Relaxed surfaces of Zn4Al5In3Se16 (P-4)

Miller indices refer to the conventional cell with roughly a = 8.0 Å, c = 10.9 Å. A slab's termination, or an adsorbate's site, needn't be the most stable one. Unless it was free, the lattice is the bulk crystal's, which may come from another functional.

A (110) slab (10 Al, 6 In, 32 Se and 8 Zn atoms), relaxed in r2SCAN+rVV10 with the first 20 atoms held:
56
Lattice="10.9258 0 0 0 11.328 0 0 0 25.8981" pbc="T T F"
In 0.008 2.832 11.529
Zn 5.477 2.832 11.529
Al 2.756 5.687 11.497
Zn 5.449 8.496 11.529
In 10.918 8.496 11.529
Al 2.756 11.304 11.561
Se 6.99 4.239 12.834
Se 9.408 1.297 12.946
Se 3.936 7.191 12.936
Se 6.862 9.949 12.95
Se 4.064 1.411 12.981
Se 1.543 4.283 13.021
Se 9.382 7.004 12.979
Se 1.518 9.913 13.064
Al 8.17 2.8 14.337
Zn 0 0 14.361
Al 5.463 0 14.361
Zn 0 5.664 14.361
In 5.463 5.664 14.361
Al 8.17 8.528 14.384
Se 6.824 9.697 7.012
Se 9.698 7.132 7.074
Se 9.607 1.572 7.16
Se 6.741 4.255 7.26
Al 8.28 8.409 8.355
Al 8.257 2.899 8.473
Zn 10.421 0.358 8.948
Zn 10.509 6.002 8.904
In 6.009 10.977 8.961
Al 5.948 5.314 9.106
Se 1.507 1.33 10.013
Se 1.523 7.053 9.97
Se 4.053 4.24 10.066
Se 9.363 4.322 10.136
Se 6.939 7.169 10.097
Se 3.964 9.841 10.079
Se 9.3 9.885 10.056
Se 7.067 1.572 10.193
Se 1.595 1.286 15.696
Se 1.592 6.94 15.701
Se 4.011 10.024 15.747
Se 6.864 1.373 15.765
Se 3.893 4.252 15.842
Se 9.401 4.288 15.78
Se 9.409 10.013 15.817
Se 6.978 7.125 15.913
Zn 5.014 2.467 16.942
In 0.518 3.189 16.938
Zn 5.041 8.214 16.916
In 0.511 8.853 16.921
Al 2.861 0.069 17.458
Al 2.838 5.736 17.494
Se 4.177 1.4 18.796
Se 4.161 7.135 18.752
Se 1.396 10.149 18.825
Se 1.338 4.514 18.856

A (112) slab (15 Al, 9 In, 48 Se and 12 Zn atoms), relaxed in r2SCAN+rVV10 with the first 28 atoms held:
84
Lattice="11.328 0 0 0 15.7384 0 0 0 24.5148" pbc="T T F"
Se 1.527 5.215 11.144
Se 1.297 13.098 11.144
Se 7.004 13.104 11.102
Al 5.641 3.406 11.249
Se 7.075 5.337 11.204
Al 0.023 3.36 11.294
In 0 7.301 11.254
Al 5.664 7.301 11.254
Se 7.043 9.287 11.282
Se 1.425 9.459 11.293
Zn 0 15.17 11.254
Zn 5.664 15.17 11.254
Se 1.415 1.418 11.446
Se 7.045 1.468 11.434
Se 4.137 3.189 13.098
Se 9.988 11.016 13.116
Se 4.367 11.058 13.112
Se 9.917 3.245 13.221
Zn 2.832 5.253 13.21
Zn 8.496 5.272 13.23
Se 4.285 7.256 13.24
Al 2.864 9.197 13.186
Al 8.464 9.163 13.219
In 2.832 13.137 13.226
In 8.496 13.126 13.214
Se 9.913 15.29 13.246
Se 4.283 15.277 13.295
Se 9.903 7.262 13.413
Se 6.791 5.533 6.59
Se 1.228 5.573 6.707
Se 1.397 1.602 7.031
Se 7.136 1.589 7.013
Se 7.128 9.278 7.188
Se 7.315 13.48 7.198
Se 1.396 9.367 7.309
Se 1.453 13.235 7.294
Zn 6.042 3.536 7.662
Zn 0.376 3.578 7.723
Al 0.24 7.311 7.694
Al 5.948 7.277 7.693
In 6.02 11.508 7.924
Al 0.362 11.385 8.047
In 2.726 1.476 9.139
In 8.406 1.497 9.16
Se 9.744 7.202 9.171
Al 8.512 13.429 9.237
Se 4.335 15.136 9.156
Se 10.064 15.199 9.152
Se 4.269 3.644 9.329
Se 4.225 7.25 9.31
Zn 2.891 9.308 9.34
Zn 8.502 9.291 9.279
Al 2.762 13.371 9.267
Se 9.937 3.662 9.414
Se 9.83 11.328 9.444
Se 4.14 11.359 9.582
Se 7.145 1.102 14.986
Se 1.361 1.243 14.98
Se 1.369 9.004 15.021
Al 0.05 3.206 15.125
Se 7.002 9.025 15.089
In 5.692 3.177 15.171
Se 1.3 5.294 15.179
Se 7.022 5.428 15.241
Zn 5.571 11.166 15.295
Zn 11.254 11.155 15.262
Al 5.602 14.947 15.31
Al 11.245 14.985 15.263
Se 1.41 13.104 15.378
Se 7.1 13.073 15.399
Zn 8.887 1.039 16.58
Zn 3.113 1.059 16.569
Al 8.803 5.203 16.739
Al 2.986 5.161 16.804
In 3.198 9.094 16.823
In 8.915 9.081 16.813
Se 10.004 3.211 17.126
Se 4.152 3.189 17.318
Se 10.082 14.949 17.266
Se 4.339 14.978 17.251
Se 10.279 11.018 17.426
Se 4.53 11.053 17.432
Se 3.771 6.907 18.02
Se 9.575 6.914 18.009

A (110) slab (15 Al, 9 In, 48 Se and 12 Zn atoms), relaxed in r2SCAN+rVV10 with the first 36 atoms held:
84
Lattice="10.9258 0 0 0 11.328 0 0 0 31.5621" pbc="T T F"
Se 6.99 4.239 12.834
Se 9.408 1.297 12.946
Se 3.936 7.191 12.936
Se 6.862 9.949 12.95
Se 4.064 1.411 12.981
Se 1.543 4.283 13.021
Se 9.382 7.004 12.979
Se 1.518 9.913 13.064
Al 8.17 2.8 14.337
Zn 0 0 14.361
Al 5.463 0 14.361
Zn 0 5.664 14.361
In 5.463 5.664 14.361
Al 8.17 8.528 14.384
Se 1.518 1.415 15.657
Se 9.382 4.324 15.742
Se 1.543 7.045 15.701
Se 4.064 9.917 15.74
Se 6.862 1.379 15.772
Se 3.936 4.137 15.785
Se 9.408 10.031 15.775
Se 6.99 7.089 15.888
Al 2.756 0.023 17.16
Zn 5.449 2.832 17.193
In 10.918 2.832 17.193
Al 2.756 5.641 17.225
In 0.008 8.496 17.193
Zn 5.477 8.496 17.193
Se 6.99 9.903 18.498
Se 9.382 1.34 18.643
Se 3.936 1.527 18.6
Se 6.862 4.285 18.614
Se 9.408 6.961 18.61
Se 4.064 7.075 18.645
Se 1.518 4.249 18.728
Se 1.543 9.947 18.685
Se 6.814 9.698 7.011
Se 9.685 7.137 7.078
Se 9.591 1.581 7.161
Se 6.727 4.261 7.273
Al 8.263 8.409 8.36
Al 8.245 2.904 8.483
Zn 10.409 0.362 8.944
Zn 10.5 6.003 8.903
In 6 10.983 8.956
Al 5.932 5.315 9.122
Se 1.507 1.331 9.996
Se 1.519 7.054 9.961
Se 4.045 4.239 10.091
Se 9.358 4.325 10.141
Se 6.924 7.174 10.108
Se 3.955 9.845 10.069
Se 9.285 9.893 10.056
Se 7.054 1.571 10.201
In 0.024 2.84 11.514
Al 2.741 5.7 11.508
Zn 5.418 8.5 11.534
In 10.919 8.512 11.507
Al 2.752 11.311 11.549
Zn 5.46 2.806 11.557
Al 5.464 5.652 20.01
Zn 10.9 5.675 20.031
Al 8.169 8.456 20.002
In 5.48 11.326 20.042
Zn 10.884 11.325 20.017
Al 8.171 2.863 20.057
Se 1.573 1.264 21.354
Se 4.007 4.354 21.399
Se 1.589 6.951 21.354
Se 6.86 7.025 21.422
Se 9.403 4.349 21.49
Se 3.893 9.914 21.501
Se 9.39 9.943 21.451
Se 6.984 1.464 21.593
Zn 5.037 2.552 22.579
In 0.511 3.184 22.577
Zn 5.012 8.124 22.6
In 0.517 8.851 22.601
Al 2.83 0.07 23.149
Al 2.86 5.728 23.111
Se 4.15 1.469 24.408
Se 1.397 4.48 24.48
Se 4.174 7.057 24.453
Se 1.336 10.176 24.519
